Relaxed point defects in Bi2ZnO5 (Pbca)

Each is one defect in a periodic cell, named by the atoms that it adds and removes. Nearby atoms may have rearranged, and its site needn't be the most stable one. Unless it was free, the lattice is the bulk crystal's, which may come from another functional.

One interstitial Cl atom (Bi32ClO80Zn16, charge -1), loosely relaxed in r2SCAN:
129
Lattice="-11.0477 0 0 -5.5238 0 10.0738 0 16.0292 0" pbc="T T T"
O -3.724 5.725 0.026
O -2.012 10.384 0.034
O -9.165 5.52 0.128
O -6.508 7.138 0.135
O -10.075 13.806 0.092
O -4.555 13.823 0.095
O -7.258 15.164 0.168
O -1.729 15.159 0.181
O -1.082 7.33 0.315
Cl -9.207 8.832 0.716
Bi -6.082 9.006 1.136
Bi -7.637 0.995 1.2
Bi -2.116 1.001 1.198
Bi -4.881 3.926 1.352
Bi -10.375 3.971 1.368
Zn -7.908 6.249 1.395
Zn -2.453 6.317 1.393
Bi -0.972 9.161 1.385
Bi -8.954 12.007 1.357
Bi -3.393 12.044 1.352
Zn -11.355 14.371 1.457
Zn -5.837 14.368 1.459
O -5.351 10.839 1.91
O -8.441 2.796 1.956
O -2.916 2.798 1.958
O -10.955 10.924 1.982
O -7.797 8.083 2.238
O -11.522 0.12 2.268
O -5.997 0.107 2.283
O -12.053 5.222 2.288
O -6.509 5.165 2.267
O -7.285 13.221 2.256
O -1.76 13.261 2.331
O -2.452 8.012 2.371
O -8.764 0.117 2.774
O -3.235 0.123 2.789
O -3.78 5.191 2.766
O -10.018 13.225 2.82
O -9.315 5.191 2.857
O -5.15 8.172 2.856
O -2.475 10.645 2.941
O -4.52 13.214 2.856
O -10.794 8.277 2.977
O -8.129 10.785 3.022
O -5.679 2.78 3.101
O -11.238 2.793 3.155
Zn -5.21 6.339 3.598
Zn -10.791 6.384 3.597
Zn -8.563 14.39 3.626
Zn -3.051 14.392 3.635
Bi -7.652 3.958 3.72
Bi -2.13 3.974 3.696
Bi -6.18 11.948 3.674
Bi -11.672 12.002 3.739
Bi -10.412 1.003 3.853
Bi -4.878 0.991 3.869
Bi -8.968 9.026 3.859
Bi -3.46 8.994 3.921
O -6.532 5.759 4.919
O -3.816 7.141 4.921
O -9.358 7.175 4.893
O -10 15.192 4.889
O -4.463 15.176 4.927
O -12.041 5.791 5.008
O -4.616 10.314 5.021
O -12.842 13.839 5.036
O -7.295 13.787 4.98
O -9.21 2.209 5.052
O -3.715 2.205 5.095
O -10.072 10.325 5.084
O -12.055 0.842 5.211
O -6.552 0.802 5.18
O -12.842 8.901 5.236
O -7.327 8.899 5.153
Bi -7.667 6.992 6.179
Bi -11.647 15.044 6.237
Bi -6.142 15.002 6.226
Bi -13.175 7.02 6.258
Bi -14.446 12.165 6.328
Bi -10.446 4 6.361
Bi -4.942 4.017 6.428
Zn -5.801 9.6 6.428
Zn -11.309 9.664 6.426
Bi -8.837 12.036 6.446
Zn -13.524 1.631 6.482
Zn -8.01 1.588 6.45
O -8.487 5.16 6.934
O -10.778 13.241 6.937
O -14.044 5.213 7.029
O -5.373 13.183 6.984
O -5.999 7.796 7.129
O -12.69 10.958 7.141
O -6.569 2.695 7.292
O -12.084 2.766 7.291
O -11.463 7.909 7.285
O -7.833 15.824 7.264
O -13.321 15.892 7.316
O -7.207 10.731 7.351
O -9.345 2.727 7.749
O -4.392 10.8 7.697
O -14.855 2.782 7.831
O -8.708 7.84 7.843
O -14.222 7.944 7.785
O -9.999 10.809 7.831
O -5.06 15.865 7.845
O -10.568 15.864 7.865
O -5.816 5.087 8.14
O -11.233 5.2 8.08
O -13.667 13.224 8.119
O -8.073 13.149 8.242
Zn -13.829 9.727 8.316
Zn -10.766 1.626 8.638
Zn -8.587 9.629 8.65
Zn -5.236 1.625 8.655
Bi -13.205 4.038 8.725
Bi -7.692 3.965 8.693
Bi -6.05 11.932 8.739
Bi -11.622 12.095 8.687
Bi -4.936 6.937 8.911
Bi -10.377 6.971 8.855
Bi -14.437 15.028 8.91
Bi -8.89 14.999 8.911
O -16.029 9.424 9.826
O -12.562 10.233 9.762
O -14.818 0.85 9.926
O -9.273 0.846 9.909
O -6.479 2.202 10.033
O -9.913 8.763 9.98
O -11.974 2.193 10.056

One interstitial Cl atom (Bi32ClO80Zn16, charge +1), loosely relaxed in r2SCAN:
129
Lattice="-11.0477 0 0 -5.5238 0 10.0738 0 16.0292 0" pbc="T T T"
O -6.351 2.3 0.008
O -4.543 13.747 0.012
O -1.309 2.345 0.115
O -9.219 5.819 0.069
O -3.696 5.77 0.065
O -10.013 13.945 0.081
O -0.981 7.137 0.188
O -6.528 7.162 0.184
O -1.781 15.2 0.201
O -7.139 15.276 0.158
Bi -11.667 9.018 1.2
Bi -6.139 9.025 1.197
Bi -2.314 0.94 1.303
Bi -7.457 1.11 1.314
Bi -8.923 12.009 1.329
Bi -4.911 3.985 1.38
Bi -10.464 4.156 1.398
Bi -3.36 11.964 1.364
Zn -5.803 14.33 1.387
Zn -11.357 14.411 1.435
Zn -7.96 6.39 1.45
Zn -2.489 6.393 1.461
O -8.49 2.895 1.903
O -10.868 10.831 1.943
O -5.341 10.82 1.957
O -3.117 2.712 2.155
O -2.3 8.177 2.246
O -7.269 13.223 2.224
O -11.638 0.122 2.328
O -6.546 5.226 2.302
O -7.8 8.17 2.266
O -1.735 13.22 2.258
O -12.131 5.296 2.365
O -6.053 15.979 2.411
O -8.823 0.184 2.656
O -10.033 13.264 2.743
O -9.324 5.292 2.838
O -10.571 8.167 2.806
O -5.044 8.16 2.814
O -4.505 13.205 2.759
O -3.311 0.021 2.868
O -5.919 2.589 2.927
O -3.825 5.201 2.85
O -11.254 2.867 3.086
O -2.582 10.838 3.131
O -8.133 10.859 3.077
Zn -8.584 14.438 3.522
Zn -5.252 6.397 3.629
Bi -7.708 3.976 3.678
Bi -2.165 3.979 3.734
Zn -10.778 6.435 3.699
Bi -11.649 12 3.678
Bi -6.162 11.993 3.667
Zn -3.093 14.287 3.673
Bi -10.441 1.057 3.803
Bi -8.911 9.053 3.849
Bi -4.927 0.948 3.901
Bi -3.382 9.025 3.872
O -9.987 15.247 4.835
O -9.322 7.232 4.92
O -3.764 7.168 4.911
O -7.394 13.805 4.943
O -4.544 15.1 4.913
O -9.239 2.248 5.029
O -3.787 2.228 5.046
O -6.491 5.829 5.032
O -12.81 13.786 4.995
O -11.972 5.783 5.088
O -10.079 10.261 5.09
O -4.538 10.254 5.111
O -12.064 0.871 5.17
O -12.753 8.866 5.19
O -7.26 8.917 5.203
O -6.499 0.828 5.326
Bi -7.664 7.071 6.233
Bi -6.193 14.909 6.229
Bi -11.626 15.032 6.179
Bi -4.838 4.268 6.306
Bi -13.154 7.049 6.251
Zn -8.06 1.623 6.441
Zn -13.471 1.663 6.383
Bi -10.447 4.058 6.418
Bi -14.41 12.019 6.387
Bi -8.884 12.026 6.392
Zn -11.31 9.653 6.476
Zn -5.795 9.668 6.484
O -5.4 13.087 6.902
O -13.957 5.253 7.026
O -8.498 5.251 6.964
O -10.827 13.225 6.964
O -6.567 2.909 7.137
O -13.277 15.901 7.247
O -12.045 2.769 7.326
O -11.492 7.881 7.318
O -5.981 7.894 7.302
O -12.76 10.794 7.298
O -7.249 10.784 7.346
O -7.725 15.943 7.375
O -14.786 2.831 7.579
Zn -5.271 1.593 7.703
O -9.276 2.789 7.805
O -14.26 7.911 7.845
O -10 10.798 7.82
O -4.473 10.8 7.829
O -4.958 15.753 7.754
O -10.507 15.916 7.761
O -8.733 7.87 7.879
O -5.633 5.229 8.113
O -13.61 13.192 8.147
O -8.048 13.251 8.089
O -11.226 5.165 8.202
Zn -10.733 1.636 8.635
Bi -7.662 4.104 8.646
Bi -13.217 3.978 8.719
Zn -14.076 9.681 8.671
Zn -8.574 9.655 8.679
Bi -11.639 12.041 8.712
Bi -6.127 12.027 8.723
Bi -15.91 7.048 8.908
Bi -10.408 6.999 8.92
Bi -14.295 15.031 8.887
Bi -8.912 15.01 8.887
O -14.424 1.02 9.737
O -15.529 8.888 9.944
O -10.004 8.852 9.948
O -9.437 0.766 9.996
Cl -16.138 1.608 10.041
O -7.301 10.239 10.04
O -12.818 10.257 10.039

One interstitial Cl atom (Bi32ClO80Zn16, atomic moments summing to 0.9 μB), relaxed in r2SCAN:
129
Lattice="-11.0477 0 0 -5.5238 0 10.0738 0 16.0292 0" pbc="T T T"
O -4.541 13.736 0.025
O -1.324 2.368 0.105
O -9.207 5.824 0.063
O -3.685 5.777 0.058
O -10.032 13.905 0.089
O -0.978 7.135 0.19
O -6.526 7.159 0.184
O -1.784 15.194 0.19
O -7.147 15.272 0.16
Bi -11.669 9.019 1.199
Bi -6.142 9.024 1.196
Bi -2.303 0.946 1.297
Bi -7.441 1.122 1.317
Bi -8.936 12.016 1.327
Bi -4.908 3.977 1.385
Bi -10.465 4.157 1.403
Bi -3.371 11.965 1.36
Zn -5.81 14.334 1.387
Zn -11.37 14.41 1.43
Zn -7.961 6.39 1.453
Zn -2.49 6.392 1.463
O -8.508 2.926 1.911
O -10.872 10.83 1.94
O -5.346 10.816 1.957
O -3.118 2.714 2.171
O -2.299 8.175 2.247
O -7.278 13.222 2.225
O -11.625 0.132 2.304
O -6.546 5.23 2.302
O -7.799 8.168 2.269
O -1.744 13.215 2.253
O -12.136 5.305 2.372
O -6.022 15.982 2.413
O -8.812 0.202 2.685
O -9.327 5.312 2.835
O -10.572 8.171 2.805
O -5.043 8.156 2.808
O -4.513 13.198 2.76
O -10.039 13.263 2.752
O -3.284 0.029 2.881
O -5.917 2.605 2.928
O -3.824 5.208 2.851
O -11.258 2.886 3.088
O -2.585 10.833 3.127
O -8.136 10.857 3.078
Zn -8.59 14.45 3.527
Zn -5.251 6.395 3.625
Bi -7.713 3.979 3.676
Bi -2.163 3.98 3.738
Zn -10.78 6.44 3.698
Bi -11.657 12.002 3.681
Bi -6.174 11.993 3.67
Zn -3.103 14.288 3.674
Bi -10.437 1.061 3.806
Bi -8.912 9.055 3.849
Bi -4.913 0.948 3.905
Bi -3.385 9.026 3.87
O -9.989 15.237 4.846
O -9.321 7.237 4.922
O -3.763 7.171 4.911
O -7.392 13.792 4.931
O -4.542 15.092 4.92
O -9.243 2.266 5.048
O -6.481 5.837 5.034
O -12.81 13.767 4.978
O -3.786 2.237 5.062
O -11.964 5.791 5.091
O -4.548 10.247 5.103
O -10.086 10.258 5.085
O -12.062 0.88 5.16
O -12.755 8.867 5.19
O -7.259 8.916 5.202
O -6.497 0.837 5.318
Bi -13.152 7.048 6.25
Bi -7.659 7.069 6.232
Bi -6.2 14.908 6.226
Bi -11.633 15.027 6.175
Bi -4.829 4.262 6.305
Zn -8.053 1.622 6.438
Zn -13.466 1.652 6.383
Bi -10.438 4.052 6.411
Bi -14.406 12.016 6.388
Bi -8.887 12.027 6.392
Zn -11.308 9.653 6.476
Zn -5.794 9.67 6.485
O -5.392 13.074 6.903
O -13.952 5.254 7.019
O -8.493 5.252 6.959
O -10.824 13.207 6.968
O -6.559 2.912 7.139
O -13.288 15.887 7.227
O -12.042 2.772 7.316
O -11.49 7.881 7.318
O -5.98 7.896 7.306
O -12.757 10.78 7.301
O -7.248 10.777 7.346
O -7.749 15.936 7.361
O -14.782 2.831 7.585
Zn -5.269 1.589 7.702
O -9.269 2.794 7.807
O -14.259 7.91 7.843
O -9.997 10.789 7.816
O -4.471 10.791 7.826
O -4.979 15.748 7.759
O -10.527 15.905 7.782
O -8.731 7.87 7.876
O -5.628 5.231 8.111
O -13.603 13.165 8.141
O -8.047 13.239 8.086
O -11.223 5.167 8.2
Zn -10.725 1.636 8.636
Bi -13.204 3.974 8.722
Bi -7.655 4.103 8.652
Zn -14.076 9.68 8.67
Zn -8.571 9.655 8.675
Bi -11.641 12.037 8.71
Bi -6.126 12.031 8.717
Bi -15.907 7.043 8.908
Bi -10.404 6.996 8.919
Bi -14.306 15.017 8.889
Bi -8.921 15.009 8.888
O -14.428 1.022 9.754
O -15.529 8.884 9.944
O -10.005 8.853 9.945
O -9.439 0.771 10.008
Cl -16.119 1.626 10.038
O -12.827 10.25 10.044
O -7.308 10.235 10.043
O -11.871 2.337 10.057
